Computed properties of Cs3Na6SbAs2O12 (I222)

This crystal was modelled from RbNa2SbO4 (I-42m; itself a constructed crystal) by replacing 66.7% of the Sb by As in an ordered pattern, then replacing Rb by Cs.

Method
Structure relaxed by HSE06 in the program VASP. Also run on that structure: the hybrid M05-2X (VASP). Relaxed separately: r2SCAN (VASP) and the machine-learned potential SevenNet-0.

Computing times, on virtual CPUs of a shared Intel Xeon server
Method | k-points | One run
HSE06 (VASP) | 2×2×2 | 12 min on 16 CPUs
r2SCAN (VASP) | 4×4×4 | 4.2 min on 6 CPUs
TASK (VASP) | 4×4×4 | 4.6 min on 4 CPUs
M05-2X (VASP) | 2×2×2 | 7.1 min on 16 CPUs
SevenNet-0 | n/a | under 1 s on 1 CPU
One run is the wall time to compute the 24-atom cell from scratch, at fixed geometry with those k-points, plus any analysis of its bands, orbitals and charges, which differs between methods. Semilocal runs correct the energies, forces and stresses of HSE06 (VASP) for a coarse k-mesh, and a single run's time leaves them out.

Spin-orbit coupling is left out of the properties listed below, though the crystal holds Sb. M05-2X is a global hybrid meta-GGA of the Minnesota family, with many parameters that were fitted to molecules. M05-2X typically makes a semiconductor's gap 2.1 eV too wide. The HSE06 k-mesh is coarse, which can put its gap about 0.1 eV off.

Properties
Property | Method and value
Band gap (eV) | HSE06 gives 4.63, r2SCAN gives 3.49, M05-2X gives 7.79
Formation energy (eV/atom) | HSE06 gives −1.702, r2SCAN gives −1.835, SevenNet-0 gives −1.678
Volume per atom (Å³) | HSE06 gives 17.51, r2SCAN gives 17.24, SevenNet-0 gives 18.05
Bulk modulus (GPa) | SevenNet-0 gives 37
Harmonic-mean electron mass (m_e) | r2SCAN gives 0.528

In HSE06 the gap is direct; the valence edge is mainly O p.

Stability
At 0 K, SevenNet-0 finds no imaginary vibration in a supercell of 48 atoms.

Structure
The crystal is orthorhombic, I222 (No. 23), with a = 5.930 Å, b = 7.965 Å, c = 17.796 Å. Its sites are O 8k (0.161, 0.373, 0.2231), 8k (0.330, 0.121, 0.3874), 8k (0.319, 0.141, 0.0601); Na 8k (0.005, 0.243, 0.6692), 4g (0, 0.264, 0); Cs 4i (0, 0, 0.1680), 2c (0, 0, 1/2); As 4j (0, 1/2, 0.1677); Sb 2b (1/2, 0, 0). Sb has 4 O at 1.88 Å; As has 4 O at 1.70 to 1.71 Å.